Relaxed structures: GaAs0.5625P0.4375/AlAs0.4375P0.5625 on AlAs0.4375P0.5625(110)

Each layer is strained to the substrate's lattice, and an alloy is one quasirandom cell.

Bulk GaAs0.5625P0.4375, strained in its (110) plane (9 As, 16 Ga and 7 P atoms), relaxed in r2SCAN+rVV10:
32
Lattice="7.8517 0 0 0 11.104 0 0 0 7.8534" pbc="T T T"
Ga 7.801 0 0.93
Ga 3.928 5.602 0.927
Ga 7.849 5.612 0.934
As 1.956 4.176 0.958
As 5.895 4.175 0.961
As 1.955 9.704 0.959
P 5.898 9.703 0.959
Ga 3.978 11.064 0.973
Ga 1.961 2.774 2.946
Ga 5.897 8.412 2.946
As 3.942 1.364 2.961
As 7.836 1.363 2.96
Ga 5.892 2.824 2.998
As 3.941 6.962 2.96
As 7.837 6.961 2.959
Ga 1.956 8.366 2.997
As 1.957 4.176 4.93
P 5.896 4.178 4.933
P 1.955 9.706 4.933
P 5.896 9.704 4.93
Ga 3.927 11.019 4.919
Ga 3.976 5.553 4.961
Ga 7.802 5.563 4.954
Ga 7.848 11.056 4.96
Ga 5.931 2.766 6.822
Ga 1.963 8.28 6.821
As 3.94 1.367 6.858
P 7.834 1.365 6.856
Ga 1.917 2.716 6.869
P 3.941 6.966 6.855
P 7.837 6.965 6.855
Ga 5.889 8.327 6.868

Bulk AlAs0.4375P0.5625, strained in its (110) plane (16 Al, 7 As and 9 P atoms), relaxed in r2SCAN+rVV10:
32
Lattice="7.8517 0 0 0 11.104 0 0 0 7.8459" pbc="T T T"
Al 7.85 0.048 0.933
Al 3.974 5.547 0.93
Al 7.804 5.537 0.937
Al 3.929 0.083 0.973
P 5.882 4.149 0.959
As 1.969 4.151 0.96
As 1.972 9.729 0.956
As 5.88 9.727 0.957
Al 5.848 2.831 2.945
Al 1.963 8.328 2.944
P 3.941 1.413 2.958
As 7.837 1.414 2.958
Al 2.005 2.787 2.991
As 3.941 6.912 2.957
As 7.836 6.912 2.957
Al 5.889 8.373 2.99
Al 3.973 0.038 4.913
P 1.97 4.154 4.926
P 5.882 4.152 4.925
Al 7.849 5.493 4.947
As 1.971 9.731 4.928
P 5.88 9.729 4.928
Al 7.804 0.002 4.952
Al 3.929 5.503 4.954
P 7.837 1.416 6.85
Al 1.966 2.733 6.817
P 7.836 6.916 6.85
Al 5.883 8.291 6.818
P 3.94 1.413 6.851
Al 5.886 2.778 6.862
P 3.94 6.918 6.85
Al 1.968 8.246 6.862

A superlattice of the two layers (32 Al, 32 As, 32 Ga and 32 P atoms), relaxed in r2SCAN:
128
Lattice="7.8517 0 0 0 11.104 0 0 0 31.3987" pbc="T T T"
Ga 3.975 0.001 0.902
Ga 7.804 0.003 0.925
As 1.963 4.163 0.932
Ga 3.93 5.596 0.944
Ga 7.848 5.596 0.929
P 5.89 9.716 0.941
As 5.889 4.161 0.959
As 1.963 9.715 0.962
As 3.942 1.365 2.929
Ga 1.961 2.776 2.931
As 7.837 6.969 2.943
Ga 5.893 8.425 2.935
As 7.836 1.363 2.957
Ga 5.891 2.823 2.999
As 3.941 6.971 2.961
Ga 1.959 8.378 3
As 1.957 4.179 4.917
P 5.897 4.18 4.931
Ga 7.803 5.571 4.944
P 1.955 9.708 4.937
P 5.896 9.707 4.924
Ga 3.927 11.024 4.9
Ga 3.977 5.558 4.959
Ga 7.848 11.058 4.956
As 3.94 1.369 6.846
Ga 5.931 2.771 6.823
Ga 1.964 8.284 6.823
P 7.834 1.368 6.852
Ga 1.917 2.721 6.861
P 3.941 6.965 6.854
P 7.838 6.965 6.851
Ga 5.889 8.329 6.861
Ga 7.801 0.002 8.779
As 1.956 4.175 8.809
As 5.895 4.174 8.823
Ga 3.928 5.603 8.779
Ga 7.849 5.612 8.785
As 1.956 9.708 8.813
P 5.898 9.707 8.801
Ga 3.979 11.07 8.823
As 3.942 1.36 10.824
As 7.836 1.36 10.811
Ga 1.961 2.771 10.797
As 3.941 6.968 10.807
As 7.837 6.967 10.809
Ga 5.896 8.417 10.787
Ga 5.892 2.821 10.864
Ga 1.956 8.373 10.851
As 1.956 4.179 12.776
P 5.897 4.179 12.8
Ga 3.974 5.553 12.803
Ga 7.804 5.567 12.803
P 1.954 9.707 12.793
P 5.896 9.707 12.769
Ga 3.929 11.026 12.798
Ga 7.846 11.063 12.817
As 3.939 1.386 14.744
P 7.834 1.388 14.711
Ga 1.919 2.735 14.724
Ga 5.928 2.799 14.718
P 3.94 6.942 14.706
P 7.837 6.942 14.722
Ga 1.966 8.275 14.675
Ga 5.885 8.303 14.678
Al 7.848 0.041 16.648
Al 3.974 5.554 16.622
Al 7.803 5.554 16.648
As 1.962 4.17 16.693
P 5.889 4.164 16.666
As 1.962 9.714 16.659
As 5.889 9.713 16.687
Al 3.929 0.04 16.762
Al 5.851 2.834 18.649
Al 1.959 8.316 18.647
P 3.942 1.417 18.701
As 7.838 1.414 18.666
Al 2.004 2.788 18.712
As 3.94 6.905 18.661
As 7.837 6.906 18.679
Al 5.891 8.357 18.711
Al 3.973 0.035 20.64
P 5.882 4.15 20.633
P 1.97 4.151 20.647
As 1.972 9.727 20.629
P 5.88 9.725 20.643
Al 3.928 5.5 20.663
Al 7.849 5.489 20.665
Al 7.804 11.103 20.659
Al 1.965 2.73 22.536
Al 5.883 8.29 22.535
P 3.94 1.41 22.571
P 7.837 1.41 22.559
Al 5.886 2.774 22.568
P 3.94 6.918 22.558
P 7.837 6.916 22.561
Al 1.968 8.246 22.567
Al 7.849 0.043 24.489
Al 3.929 0.077 24.53
As 1.968 4.153 24.518
P 5.883 4.152 24.505
Al 3.973 5.547 24.485
Al 7.804 5.538 24.491
As 1.972 9.724 24.509
As 5.881 9.721 24.524
P 3.942 1.416 26.5
As 7.838 1.414 26.509
Al 2.005 2.788 26.545
Al 5.849 2.831 26.486
As 3.941 6.909 26.515
As 7.837 6.909 26.512
Al 1.963 8.321 26.496
Al 5.889 8.366 26.558
Al 3.972 0.033 28.442
P 1.97 4.15 28.485
P 5.882 4.15 28.462
Al 3.93 5.504 28.517
Al 7.848 5.492 28.503
As 1.973 9.73 28.471
P 5.879 9.726 28.495
Al 7.806 11.098 28.498
P 3.94 1.388 30.375
P 7.838 1.388 30.402
Al 1.966 2.713 30.367
Al 5.886 2.737 30.367
P 3.942 6.942 30.403
P 7.836 6.942 30.386
Al 1.966 8.252 30.408
Al 5.886 8.32 30.412
